Relaxed structures from a DFT study of V on Si's site at the 90° Shockley partial in Si (Fd-3m)

They can include metastable forms and reference structures, such as a clean host or a free molecule. Learned potentials proposed many of the starting structures, and made any amorphous part.

The defect in the dipole's cell (Si575V, charge +1), relaxed in r2SCAN:
576
Lattice="18.8602 -18.9094 0.0129 21.0645 18.9094 -0.0214 0 0 15.3992" pbc="T T T"
Si 21.822 -15.348 0.012
Si 21.735 -12.991 0.011
Si 17.281 -12.21 0.008
Si 23.92 -12.162 0.013
Si 10.546 -9.874 0.008
Si 17.259 -9.844 0.009
Si 23.899 -9.82 0.014
Si 19.487 -9.056 0.011
Si 19.522 -6.696 0.015
Si 26.13 -6.701 0.016
Si 8.261 -5.883 0.005
Si 15.072 -5.9 0.006
Si 21.752 -5.903 0.017
Si 28.338 -5.937 0.039
Si 15.171 -3.533 0.009
Si 21.859 -3.547 0.021
Si 3.676 -2.757 0.01
Si 17.446 -2.759 0.014
Si 24.096 -2.752 0.024
Si 17.745 -0.409 0.022
Si 24.365 -0.404 0.007
Si 1.069 0.396 0.009
Si 19.985 0.399 0.012
Si 26.621 0.411 0.047
Si 20.261 2.749 0.016
Si 26.997 2.745 0.014
Si 7.337 2.792 -0.001
Si 13.745 2.893 0.021
Si 29.329 3.391 0.016
Si 22.508 3.548 0.02
Si 15.956 3.6 0.013
Si 29.359 5.801 0.008
Si 16.019 5.934 0.012
Si 22.618 5.907 0.011
Si 31.6 6.629 -0.014
Si 18.228 6.709 0.006
Si 24.861 6.684 0.015
Si 24.894 9.05 0.003
Si 11.646 9.066 -0.006
Si 18.251 9.055 0.001
Si 13.854 9.819 0.018
Si 20.458 9.849 -0.004
Si 27.131 9.827 0.008
Si 13.836 12.151 0.045
Si 20.423 12.205 -0.014
Si 27.105 12.204 -0.005
Si 22.631 12.996 -0.013
Si 28.401 -3.593 0.073
Si 30.605 -2.876 0.133
Si 3.337 -0.398 0.069
Si 7.625 0.428 0.068
Si 13.354 0.611 0.269
Si 31.041 -0.604 0.532
Si 11.136 0.615 1.256
Si 33.258 -0.594 1.589
Si 11.723 -3.425 1.806
Si 10.577 2.867 1.761
Si 16.305 -16.151 1.915
Si 18.509 -15.35 1.928
Si 18.414 -12.993 1.929
Si 25.021 -12.96 1.923
Si 13.891 -12.26 1.926
Si 20.623 -12.201 1.933
Si 13.892 -9.867 1.923
Si 20.595 -9.845 1.934
Si 27.187 -9.821 1.913
Si 16.133 -9.066 1.936
Si 29.405 -9.099 1.931
Si 9.433 -9.045 1.935
Si 22.804 -9.045 1.939
Si 29.407 -6.78 1.942
Si 16.17 -6.689 1.942
Si 22.835 -6.694 1.943
Si 9.437 -6.638 1.925
Si 18.418 -5.91 1.942
Si 25.049 -5.912 1.94
Si 11.69 -5.826 1.867
Si 4.831 -3.535 1.939
Si 18.525 -3.546 1.949
Si 33.735 -2.873 1.894
Si 20.777 -2.752 1.947
Si 14.063 -2.702 1.914
Si 21.026 -0.398 1.949
Si 23.279 0.406 1.932
Si 37.655 0.395 1.85
Si 4.069 2.761 1.927
Si 16.971 2.75 1.944
Si 23.608 2.753 1.944
Si 32.722 3.378 1.907
Si 19.196 3.545 1.945
Si 6.222 3.607 1.903
Si 12.711 3.73 1.924
Si 32.714 5.794 1.907
Si 19.3 5.9 1.934
Si 25.982 5.889 1.94
Si 12.734 6.038 1.933
Si 28.253 6.62 1.95
Si 14.952 6.732 1.934
Si 21.523 6.698 1.936
Si 8.34 6.766 1.865
Si 28.27 9.023 1.93
Si 14.958 9.059 1.939
Si 21.558 9.058 1.926
Si 17.155 9.846 1.923
Si 23.782 9.847 1.926
Si 17.12 12.19 1.913
Si 23.757 12.213 1.917
Si 19.309 12.992 1.908
Si 25.981 13.007 1.92
Si 19.203 15.343 1.889
Si 21.388 16.146 1.896
Si 21.043 18.501 1.888
Si 31.602 -6.025 2.007
Si 25.141 -3.561 1.952
Si 27.352 -2.787 1.989
Si 7.056 -2.705 1.951
Si 14.536 -0.374 2.017
Si 27.588 -0.43 1.978
Si 4.469 0.414 1.99
Si 16.757 0.397 1.974
Si 30.375 2.632 2.014
Si 25.893 3.52 1.958
Si 31.583 -3.705 2.059
Si 6.784 -0.339 2.102
Si 29.8 0.323 2.276
Si 11.236 -0.342 3.466
Si 34.235 0.336 3.602
Si 36.547 -0.417 3.741
Si 9.465 3.682 3.696
Si 15.06 -13.013 3.846
Si 26.088 -9.073 3.845
Si 12.779 -9.032 3.841
Si 12.796 -6.632 3.823
Si 34.812 -3.603 3.842
Si 8.31 -3.388 3.849
Si 10.661 -2.649 3.753
Si 1.073 0.402 3.816
Si 33.98 2.7 3.801
Si 13.685 2.783 3.832
Si 36.203 3.529 3.816
Si 9.448 6.007 3.767
Si 31.609 6.633 3.843
Si 18.241 9.036 3.844
Si 20.447 9.839 3.847
Si 20.415 12.196 3.834
Si 27.149 12.25 3.84
Si 16.021 12.961 3.842
Si 22.621 12.988 3.836
Si 22.514 15.345 3.824
Si 18.104 16.149 3.812
Si 19.635 -16.147 3.853
Si 21.823 -15.345 3.862
Si 21.728 -12.994 3.859
Si 17.284 -12.216 3.854
Si 23.921 -12.197 3.858
Si 10.549 -9.871 3.856
Si 17.262 -9.85 3.856
Si 23.889 -9.854 3.86
Si 19.488 -9.062 3.86
Si 19.524 -6.702 3.863
Si 26.095 -6.746 3.861
Si 28.309 -6.044 3.862
Si 15.06 -5.871 3.866
Si 21.748 -5.905 3.867
Si 8.324 -5.804 3.858
Si 28.336 -3.738 3.885
Si 21.854 -3.55 3.87
Si 15.136 -3.494 3.876
Si 3.65 -2.765 3.852
Si 24.078 -2.758 3.872
Si 17.433 -2.745 3.879
Si 3.314 -0.406 3.852
Si 17.727 -0.396 3.942
Si 24.296 -0.404 3.87
Si 13.434 0.425 3.908
Si 19.996 0.399 3.909
Si 26.507 0.383 3.86
Si 20.272 2.75 3.872
Si 26.988 2.709 3.9
Si 7.291 2.893 3.854
Si 15.904 3.547 3.862
Si 22.52 3.547 3.871
Si 29.358 5.821 3.907
Si 15.996 5.897 3.858
Si 22.629 5.91 3.86
Si 18.21 6.686 3.855
Si 24.874 6.693 3.863
Si 11.641 6.772 3.855
Si 11.64 9.092 3.862
Si 24.911 9.067 3.851
Si 13.861 9.804 3.87
Si 27.155 9.854 3.851
Si 13.851 12.124 3.891
Si 30.475 -2.886 3.991
Si 29.325 3.423 3.964
Si 7.697 0.603 4.119
Si 29.926 -0.635 4.476
Si 9.902 0.606 5.123
Si 27.744 -0.621 5.56
Si 33.434 -0.428 5.648
Si 10.442 2.85 5.629
Si 11.713 -3.434 5.739
Si 37.679 0.395 5.67
Si 8.354 6.746 5.717
Si 17.128 12.158 5.75
Si 19.214 15.346 5.74
Si 21.401 16.149 5.75
Si 21.087 18.511 5.721
Si 16.293 -16.154 5.767
Si 18.502 -15.357 5.78
Si 18.41 -12.998 5.783
Si 25.019 -12.945 5.796
Si 13.942 -12.206 5.773
Si 20.619 -12.209 5.786
Si 20.588 -9.852 5.788
Si 13.918 -9.83 5.765
Si 27.195 -9.83 5.765
Si 22.796 -9.06 5.785
Si 29.4 -9.065 5.799
Si 9.433 -9.048 5.783
Si 16.154 -9.047 5.78
Si 16.187 -6.68 5.781
Si 22.822 -6.713 5.791
Si 29.403 -6.742 5.806
Si 9.436 -6.645 5.781
Si 31.613 -6.018 5.82
Si 18.434 -5.905 5.789
Si 25.032 -5.943 5.786
Si 11.684 -5.832 5.761
Si 25.101 -3.607 5.798
Si 4.814 -3.549 5.77
Si 18.545 -3.547 5.795
Si 27.308 -2.895 5.794
Si 33.711 -2.792 5.751
Si 7.025 -2.707 5.765
Si 14.023 -2.696 5.823
Si 20.799 -2.749 5.802
Si 21.084 -0.401 5.825
Si 4.301 0.406 5.808
Si 23.329 0.407 5.823
Si 16.956 2.747 5.793
Si 4.07 2.772 5.775
Si 23.609 2.757 5.804
Si 19.189 3.54 5.791
Si 25.883 3.528 5.806
Si 32.862 3.51 5.764
Si 6.229 3.629 5.798
Si 12.655 3.583 5.758
Si 12.702 5.929 5.766
Si 19.296 5.898 5.782
Si 25.979 5.896 5.795
Si 32.786 5.883 5.762
Si 14.919 6.682 5.781
Si 21.522 6.692 5.783
Si 28.238 6.656 5.81
Si 14.946 9.017 5.786
Si 28.263 9.045 5.785
Si 21.556 9.053 5.772
Si 17.148 9.815 5.767
Si 23.78 9.841 5.774
Si 23.75 12.205 5.762
Si 19.31 12.989 5.756
Si 25.972 12.995 5.762
Si 31.595 -3.698 5.853
Si 6.515 -0.373 5.876
Si 16.596 0.405 5.864
Si 30.64 2.682 5.865
Si 14.27 -0.335 5.955
Si 31.258 0.378 6.081
Si 9.808 -0.373 7.309
Si 34.821 -3.638 7.646
Si 10.408 -2.681 7.595
Si 36.718 -0.411 7.634
Si 26.852 0.35 7.58
Si 34.511 0.376 7.553
Si 9.461 3.675 7.589
Si 9.44 5.999 7.644
Si 19.632 -16.149 7.708
Si 21.822 -15.348 7.713
Si 15.072 -12.994 7.705
Si 21.734 -12.99 7.711
Si 17.294 -12.2 7.71
Si 23.92 -12.161 7.713
Si 10.553 -9.863 7.71
Si 17.266 -9.835 7.711
Si 23.9 -9.819 7.712
Si 12.789 -9.051 7.693
Si 19.494 -9.05 7.714
Si 26.108 -9.038 7.691
Si 12.818 -6.666 7.673
Si 19.53 -6.689 7.72
Si 26.134 -6.698 7.709
Si 8.261 -5.882 7.704
Si 15.076 -5.895 7.707
Si 21.761 -5.897 7.72
Si 28.343 -5.93 7.731
Si 28.407 -3.583 7.748
Si 8.184 -3.508 7.693
Si 15.174 -3.529 7.71
Si 21.876 -3.538 7.733
Si 3.676 -2.755 7.71
Si 17.451 -2.756 7.716
Si 24.12 -2.744 7.728
Si 17.755 -0.407 7.732
Si 24.507 -0.407 7.694
Si 1.063 0.396 7.715
Si 20 0.399 7.727
Si 20.265 2.749 7.72
Si 27.056 2.712 7.697
Si 34.016 2.71 7.692
Si 7.334 2.792 7.699
Si 13.742 2.893 7.72
Si 22.514 3.546 7.724
Si 15.953 3.601 7.713
Si 36.225 3.551 7.688
Si 29.375 5.82 7.723
Si 16.017 5.935 7.71
Si 22.62 5.906 7.712
Si 31.616 6.645 7.69
Si 11.643 6.743 7.688
Si 18.226 6.711 7.705
Si 24.863 6.682 7.716
Si 24.894 9.05 7.703
Si 11.645 9.068 7.695
Si 18.25 9.056 7.698
Si 13.861 9.8 7.709
Si 27.13 9.831 7.708
Si 20.457 9.852 7.695
Si 13.853 12.125 7.717
Si 20.423 12.207 7.685
Si 27.104 12.207 7.693
Si 16.035 12.936 7.667
Si 22.63 13 7.687
Si 22.531 15.358 7.68
Si 18.112 16.135 7.665
Si 30.624 -2.881 7.811
Si 3.334 -0.397 7.771
Si 7.62 0.428 7.766
Si 29.368 3.414 7.752
Si 13.348 0.611 7.968
Si 31.135 -0.626 8.221
Si 11.131 0.615 8.956
Si 33.323 -0.612 9.3
Si 11.721 -3.424 9.505
Si 10.575 2.867 9.461
Si 16.314 -16.148 9.629
Si 18.517 -15.345 9.634
Si 18.42 -12.988 9.634
Si 25.023 -12.955 9.624
Si 13.9 -12.253 9.629
Si 20.63 -12.195 9.636
Si 13.896 -9.861 9.625
Si 20.603 -9.838 9.637
Si 27.191 -9.814 9.612
Si 16.137 -9.061 9.638
Si 29.406 -9.09 9.637
Si 9.434 -9.041 9.636
Si 22.815 -9.035 9.64
Si 29.423 -6.762 9.63
Si 16.173 -6.685 9.643
Si 22.848 -6.683 9.646
Si 9.437 -6.636 9.625
Si 18.422 -5.906 9.644
Si 25.072 -5.901 9.64
Si 11.69 -5.824 9.567
Si 4.831 -3.533 9.64
Si 33.764 -2.899 9.584
Si 14.06 -2.701 9.612
Si 20.784 -2.747 9.648
Si 21.084 -0.398 9.646
Si 23.375 0.395 9.616
Si 37.68 0.399 9.599
Si 23.631 2.747 9.637
Si 4.071 2.764 9.628
Si 16.968 2.753 9.643
Si 32.748 3.394 9.618
Si 19.194 3.548 9.642
Si 25.919 3.497 9.635
Si 6.223 3.61 9.604
Si 12.71 3.728 9.624
Si 32.726 5.806 9.611
Si 19.298 5.903 9.632
Si 25.993 5.875 9.629
Si 12.735 6.036 9.633
Si 14.952 6.731 9.635
Si 21.521 6.701 9.633
Si 8.342 6.77 9.566
Si 28.269 9.033 9.63
Si 14.96 9.056 9.638
Si 21.557 9.061 9.624
Si 17.157 9.844 9.622
Si 23.781 9.85 9.624
Si 17.123 12.186 9.611
Si 23.755 12.215 9.616
Si 19.312 12.989 9.611
Si 25.98 13.01 9.619
Si 19.208 15.34 9.597
Si 21.392 16.147 9.604
Si 21.06 18.504 9.615
Si 31.634 -6.069 9.679
Si 31.614 -3.762 9.712
Si 18.529 -3.542 9.651
Si 25.157 -3.548 9.671
Si 27.386 -2.771 9.688
Si 7.055 -2.705 9.651
Si 14.531 -0.373 9.715
Si 27.672 -0.416 9.673
Si 4.468 0.415 9.692
Si 16.75 0.4 9.671
Si 30.43 2.612 9.739
Si 28.254 6.633 9.651
Si 6.784 -0.338 9.802
Si 30.047 0.247 10.041
Si 11.234 -0.342 11.164
Si 34.18 0.304 11.356
Si 9.466 3.683 11.396
Si 12.776 -9.034 11.542
Si 26.121 -9.035 11.547
Si 12.795 -6.633 11.523
Si 34.81 -3.617 11.549
Si 8.309 -3.387 11.549
Si 10.66 -2.649 11.453
Si 36.519 -0.425 11.466
Si 1.089 0.407 11.532
Si 33.969 2.678 11.517
Si 13.685 2.782 11.531
Si 36.194 3.519 11.523
Si 9.449 6.008 11.467
Si 31.605 6.632 11.543
Si 24.876 6.689 11.549
Si 18.24 9.038 11.546
Si 24.912 9.064 11.544
Si 20.447 9.839 11.548
Si 27.153 9.859 11.549
Si 20.414 12.195 11.538
Si 27.148 12.252 11.54
Si 16.027 12.951 11.543
Si 22.621 12.987 11.538
Si 22.515 15.344 11.529
Si 18.101 16.145 11.517
Si 19.644 -16.14 11.559
Si 21.832 -15.334 11.564
Si 15.054 -13.022 11.55
Si 21.74 -12.979 11.56
Si 17.28 -12.219 11.557
Si 23.936 -12.176 11.559
Si 10.548 -9.872 11.557
Si 17.261 -9.853 11.558
Si 23.912 -9.823 11.561
Si 19.489 -9.062 11.561
Si 19.527 -6.702 11.564
Si 26.141 -6.687 11.565
Si 28.382 -5.985 11.572
Si 15.057 -5.871 11.565
Si 21.754 -5.902 11.568
Si 8.324 -5.803 11.559
Si 28.424 -3.632 11.622
Si 15.132 -3.494 11.574
Si 21.852 -3.548 11.572
Si 3.651 -2.765 11.555
Si 24.081 -2.752 11.579
Si 30.684 -2.777 11.618
Si 17.427 -2.744 11.575
Si 3.323 -0.405 11.561
Si 17.729 -0.395 11.63
Si 24.366 -0.41 11.581
Si 13.431 0.425 11.606
Si 20.001 0.399 11.586
Si 26.607 0.393 11.594
Si 27.007 2.729 11.597
Si 20.274 2.751 11.564
Si 7.291 2.894 11.554
Si 22.524 3.546 11.557
Si 15.903 3.55 11.562
Si 29.357 5.823 11.598
Si 15.995 5.901 11.56
Si 22.629 5.909 11.553
Si 18.209 6.688 11.555
Si 11.642 6.77 11.555
Si 11.644 9.091 11.562
Si 13.865 9.801 11.573
Si 13.856 12.12 11.595
V 28.961 -1.127 11.738
Si 29.334 3.428 11.66
Si 7.699 0.603 11.818
Si 9.904 0.607 12.823
Si 33.163 -0.477 13.32
Si 10.443 2.851 13.328
Si 11.712 -3.435 13.438
Si 33.703 -2.794 13.449
Si 37.666 0.39 13.375
Si 8.356 6.749 13.416
Si 19.207 15.344 13.446
Si 21.08 18.509 13.425
Si 16.29 -16.159 13.469
Si 18.5 -15.357 13.481
Si 18.411 -12.997 13.483
Si 25.022 -12.941 13.497
Si 13.911 -12.238 13.472
Si 20.622 -12.203 13.486
Si 13.902 -9.853 13.464
Si 20.595 -9.845 13.486
Si 27.198 -9.825 13.467
Si 16.141 -9.061 13.479
Si 29.401 -9.065 13.493
Si 9.431 -9.048 13.483
Si 22.807 -9.046 13.485
Si 16.178 -6.691 13.479
Si 22.839 -6.695 13.49
Si 29.415 -6.737 13.525
Si 9.435 -6.646 13.48
Si 31.618 -6.014 13.524
Si 18.425 -5.911 13.486
Si 25.059 -5.914 13.491
Si 11.683 -5.833 13.461
Si 4.816 -3.55 13.471
Si 18.534 -3.551 13.489
Si 25.132 -3.569 13.491
Si 20.784 -2.751 13.496
Si 27.35 -2.81 13.537
Si 7.026 -2.707 13.465
Si 14.021 -2.696 13.522
Si 21.068 -0.401 13.501
Si 4.311 0.409 13.512
Si 23.307 0.413 13.494
Si 30.559 2.534 13.531
Si 16.956 2.747 13.49
Si 4.075 2.774 13.476
Si 23.6 2.762 13.493
Si 32.788 3.435 13.461
Si 19.19 3.54 13.485
Si 25.87 3.54 13.497
Si 6.233 3.632 13.498
Si 12.657 3.582 13.458
Si 32.748 5.829 13.46
Si 12.704 5.927 13.465
Si 19.297 5.898 13.48
Si 25.973 5.904 13.486
Si 14.918 6.687 13.486
Si 21.523 6.691 13.478
Si 28.233 6.658 13.501
Si 14.943 9.025 13.496
Si 28.261 9.046 13.481
Si 21.557 9.051 13.471
Si 17.147 9.815 13.471
Si 23.782 9.836 13.47
Si 17.123 12.158 13.46
Si 23.751 12.201 13.461
Si 19.307 12.987 13.46
Si 25.973 12.994 13.463
Si 21.395 16.148 13.451
Si 31.58 -3.695 13.558
Si 27.701 -0.458 13.58
Si 6.522 -0.373 13.578
Si 30.766 0.107 13.579
Si 16.594 0.405 13.554
Si 14.269 -0.335 13.651
Si 9.812 -0.373 15.01
Si 34.378 0.342 15.18
Si 10.41 -2.681 15.295
Si 36.629 -0.416 15.297
Si 9.463 3.676 15.288
Si 9.441 5.999 15.343
Si 19.633 -16.15 15.405
Si 15.056 -13.01 15.4
Si 12.782 -9.06 15.391
Si 26.106 -9.04 15.392
Si 12.815 -6.672 15.371
Si 34.798 -3.631 15.36
Si 8.185 -3.509 15.393
Si 33.98 2.685 15.376
Si 36.196 3.534 15.38
Si 11.645 6.742 15.383
Si 16.023 12.943 15.374
Si 22.531 15.355 15.377
Si 18.091 16.139 15.361
